Relaxed structures: I4/mmm Ba4Sb2O(001) on P-421m BaTe3(001)

5 cells of Ba4Sb2O(001) on 2 of BaTe3(001), with [120] along [110]; the film is strained by −4.0% and −4.0% in the plane and +2.8% along its normal. The learned potential PET-MAD placed the film on the substrate, for up to three pairs of terminations. DFT then relaxed up to 6 Å on each side of the interface, with the rest of the substrate held and the rest of the film rigid, and the same atoms of each slab alone.

The interface (80 Ba, 15 O, 30 Sb and 60 Te atoms), relaxed in r2SCAN+rVV10:
185
Lattice="7.9709 7.9709 0 -7.9709 7.9709 0 0 0 64" pbc="T T F"
Te -1.604 2.402 6.979
Te 1.576 5.581 6.981
Te -1.604 10.373 6.979
Te 1.576 13.551 6.981
Te -0.013 3.99 8.63
Te -0.013 11.961 8.63
Ba -0.004 0.017 9.065
Ba -3.996 4.002 9.066
Ba 3.975 4.002 9.066
Ba -0.004 7.987 9.065
Te -3.98 7.982 9.836
Te 3.991 7.982 9.836
Te -2.316 6.306 11.327
Te 5.655 6.306 11.327
Te -5.657 9.646 11.329
Te 2.314 9.646 11.329
Te -1.648 2.346 11.371
Te 1.638 5.632 11.37
Te -1.648 10.317 11.371
Te 1.638 13.603 11.37
Te 0 3.985 12.995
Te 0 11.956 12.995
Ba 0 0 13.532
Ba -3.985 3.985 13.532
Ba 3.985 3.985 13.532
Ba 0 7.971 13.532
Te -3.985 7.971 14.069
Te 3.985 7.971 14.069
Te -2.385 6.37 15.729
Te 5.586 6.37 15.729
Te -5.586 9.572 15.729
Te 2.385 9.572 15.729
Te -1.601 2.385 15.761
Te 1.601 5.586 15.761
Te -1.601 10.356 15.761
Te 1.601 13.557 15.761
Te 0 3.985 17.421
Te 0 11.956 17.421
Ba 0 0 17.959
Ba -3.985 3.985 17.959
Ba 3.985 3.985 17.959
Ba 0 7.971 17.959
Te -3.985 7.971 18.496
Te 3.985 7.971 18.496
Te -1.601 2.385 20.188
Te 1.601 5.586 20.188
Te -2.385 6.37 20.156
Te 5.586 6.37 20.156
Te -5.586 9.572 20.156
Te 2.385 9.572 20.156
Te -1.601 10.356 20.188
Te 1.601 13.557 20.188
Te 0 3.985 21.848
Te 0 11.956 21.848
Ba 0 0 22.385
Ba -3.985 3.985 22.385
Ba 3.985 3.985 22.385
Ba 0 7.971 22.385
Te -3.985 7.971 22.922
Te 3.985 7.971 22.922
Te 5.596 6.318 24.495
Te -2.342 6.372 24.536
Te -5.598 9.612 24.506
Te 2.342 9.558 24.542
Te -1.687 2.282 24.678
Te 1.684 13.651 24.687
Te 1.647 5.677 24.92
Te -1.669 10.271 24.897
Te -0.067 3.921 26.323
Te 0.048 12.008 26.319
Ba 7.953 7.958 26.716
Ba 3.99 11.946 26.657
Ba 3.983 3.991 26.923
Ba -0.07 7.954 27.072
Te 5.077 6.976 28.605
Te -5.203 9.044 28.628
Te -3.239 6.826 28.729
Te 3.055 9.139 28.739
Te -0.603 5.117 29.686
Te 0.355 10.783 29.693
Ba 3.865 11.959 31.234
Ba 2.479 7.081 31.338
Ba -2.705 8.877 31.342
Ba 0.821 2.211 31.357
Ba -1.055 13.725 31.365
Sb 3.863 3.99 32.48
Sb -0.905 5.647 32.477
Sb -5.74 7.078 32.547
Sb 0.664 10.295 32.491
Sb 5.495 8.863 32.556
Ba -1.704 3.183 35.119
Ba 1.53 4.766 35.111
Ba -3.352 6.369 35.092
Ba 4.671 6.411 35.091
Ba -0.124 7.969 35.15
Ba 7.847 7.971 35.101
Ba -4.919 9.532 35.088
Ba 3.105 9.571 35.097
Ba -1.778 11.175 35.116
Ba 1.457 12.759 35.12
O 0.685 2.403 35.607
O 2.259 7.187 35.599
O -2.511 8.754 35.597
O 3.861 11.957 35.626
O -0.933 13.539 35.608
Sb 3.861 3.986 37.644
Sb -0.921 5.58 37.644
Sb -5.704 7.174 37.644
Sb 5.456 8.768 37.644
Sb 0.673 10.362 37.644
Ba 0.672 2.39 38.278
Ba 2.266 7.173 38.278
Ba -2.516 8.767 38.278
Ba 3.86 11.955 38.278
Ba -0.922 13.549 38.278
Ba 3.858 3.985 41.184
Ba -0.924 5.579 41.184
Ba -5.707 7.173 41.184
Ba 5.453 8.768 41.184
Ba 0.67 10.362 41.184
Sb 0.672 2.389 41.82
Sb 2.266 7.172 41.82
Sb -2.517 8.766 41.82
Sb 3.86 11.955 41.82
Sb -0.922 13.549 41.82
Ba -1.72 3.187 44.414
O 3.859 3.984 44.414
Ba 1.468 4.782 44.416
O -0.923 5.579 44.414
Ba -3.315 6.376 44.416
Ba 4.657 6.375 44.414
O -5.705 7.173 44.414
Ba -0.125 7.969 44.414
Ba 7.844 7.97 44.416
O 5.454 8.767 44.414
Ba -4.908 9.563 44.414
Ba 3.062 9.564 44.416
O 0.671 10.361 44.414
Ba -1.721 11.158 44.416
Ba 1.469 12.752 44.414
Sb 0.673 2.392 47.01
Sb 2.267 7.174 47.01
Sb -2.515 8.768 47.01
Sb 3.861 11.957 47.01
Sb -0.921 13.551 47.01
Ba 3.86 3.984 47.645
Ba -0.922 5.578 47.645
Ba -5.705 7.173 47.645
Ba 5.455 8.767 47.645
Ba 0.672 10.361 47.645
Ba 0.67 2.391 50.55
Ba 2.264 7.173 50.55
Ba -2.518 8.768 50.55
Ba 3.858 11.956 50.55
Ba -0.924 13.55 50.55
Sb 3.86 3.984 51.187
Sb -0.922 5.578 51.187
Sb -5.705 7.172 51.187
Sb 5.454 8.766 51.187
Sb 0.672 10.36 51.187
Ba -1.719 3.192 53.915
Ba 1.467 4.783 53.908
Ba -3.315 6.377 53.908
Ba 4.658 6.38 53.915
Ba -0.124 7.974 53.915
Ba 7.844 7.971 53.908
Ba -4.907 9.569 53.915
Ba 3.061 9.565 53.908
Ba -1.721 11.159 53.908
Ba 1.47 12.757 53.915
O 0.676 2.396 54.373
O 2.27 7.178 54.373
O -2.513 8.773 54.373
O 3.864 11.961 54.373
O -0.918 13.555 54.373
Sb 3.861 3.989 56.398
Sb -0.921 5.583 56.398
Sb -5.704 7.177 56.398
Sb 5.455 8.771 56.398
Sb 0.673 10.366 56.398
Ba 0.675 2.394 57.024
Ba 2.269 7.177 57.024
Ba -2.514 8.771 57.024
Ba 3.863 11.959 57.024
Ba -0.92 13.553 57.024

The strained slab of I4/mmm Ba4Sb2O(001) alone (60 Ba, 15 O and 30 Sb atoms), relaxed in r2SCAN+rVV10:
105
Lattice="7.9709 7.9709 0 -7.9709 7.9709 0 0 0 38.4" pbc="T T F"
Ba 0.673 2.395 6.599
Ba 2.267 7.177 6.599
Ba -2.515 8.771 6.599
Ba 3.861 11.96 6.599
Ba -0.921 13.554 6.599
Sb 3.861 3.989 7.192
Sb -0.921 5.583 7.192
Sb -5.704 7.177 7.192
Sb 5.456 8.772 7.192
Sb 0.673 10.366 7.192
O 0.673 2.395 9.225
O 2.267 7.177 9.225
O -2.515 8.771 9.225
O 3.862 11.96 9.225
O -0.921 13.554 9.225
Ba -1.718 3.192 9.681
Ba 1.47 4.786 9.684
Ba -3.313 6.38 9.684
Ba 4.658 6.38 9.681
Ba -0.124 7.975 9.681
Ba 7.846 7.974 9.684
Ba -4.907 9.569 9.681
Ba 3.064 9.569 9.684
Ba -1.719 11.163 9.684
Ba 1.47 12.757 9.681
Sb 3.861 3.986 12.425
Sb -0.922 5.581 12.425
Sb -5.704 7.175 12.425
Sb 5.455 8.769 12.425
Sb 0.672 10.363 12.425
Ba 0.671 2.391 13.06
Ba 2.265 7.173 13.06
Ba -2.517 8.768 13.06
Ba 3.86 11.956 13.06
Ba -0.923 13.55 13.06
Ba 3.858 3.986 15.965
Ba -0.925 5.58 15.965
Ba -5.707 7.174 15.965
Ba 5.452 8.768 15.965
Ba 0.669 10.363 15.965
Sb 0.671 2.39 16.602
Sb 2.265 7.173 16.602
Sb -2.517 8.767 16.602
Sb 3.859 11.955 16.602
Sb -0.923 13.549 16.602
Ba -1.72 3.188 19.196
O 3.859 3.985 19.196
Ba 1.467 4.783 19.198
O -0.924 5.579 19.196
Ba -3.316 6.377 19.198
Ba 4.656 6.376 19.196
O -5.706 7.173 19.196
Ba -0.126 7.97 19.196
Ba 7.843 7.971 19.198
O 5.453 8.768 19.196
Ba -4.909 9.564 19.196
Ba 3.061 9.565 19.198
O 0.67 10.362 19.196
Ba -1.722 11.159 19.198
Ba 1.468 12.753 19.196
Sb 0.672 2.392 21.792
Sb 2.266 7.175 21.792
Sb -2.516 8.769 21.792
Sb 3.861 11.957 21.792
Sb -0.922 13.552 21.792
Ba 3.86 3.985 22.427
Ba -0.923 5.579 22.427
Ba -5.705 7.173 22.427
Ba 5.454 8.768 22.427
Ba 0.671 10.362 22.427
Ba 0.669 2.392 25.332
Ba 2.263 7.174 25.332
Ba -2.519 8.768 25.332
Ba 3.858 11.957 25.332
Ba -0.925 13.551 25.332
Sb 3.859 3.985 25.968
Sb -0.923 5.579 25.968
Sb -5.706 7.173 25.968
Sb 5.453 8.767 25.968
Sb 0.671 10.361 25.968
Ba -1.72 3.193 28.697
Ba 1.466 4.783 28.69
Ba -3.316 6.378 28.69
Ba 4.657 6.381 28.697
Ba -0.125 7.975 28.697
Ba 7.843 7.972 28.69
Ba -4.908 9.569 28.697
Ba 3.061 9.566 28.69
Ba -1.722 11.16 28.69
Ba 1.469 12.758 28.697
O 0.675 2.397 29.155
O 2.269 7.179 29.155
O -2.514 8.774 29.155
O 3.863 11.962 29.155
O -0.919 13.556 29.155
Sb 3.86 3.99 31.18
Sb -0.922 5.584 31.18
Sb -5.705 7.178 31.18
Sb 5.455 8.772 31.18
Sb 0.672 10.366 31.18
Ba 0.674 2.395 31.806
Ba 2.268 7.178 31.806
Ba -2.515 8.772 31.806
Ba 3.862 11.96 31.806
Ba -0.921 13.554 31.806
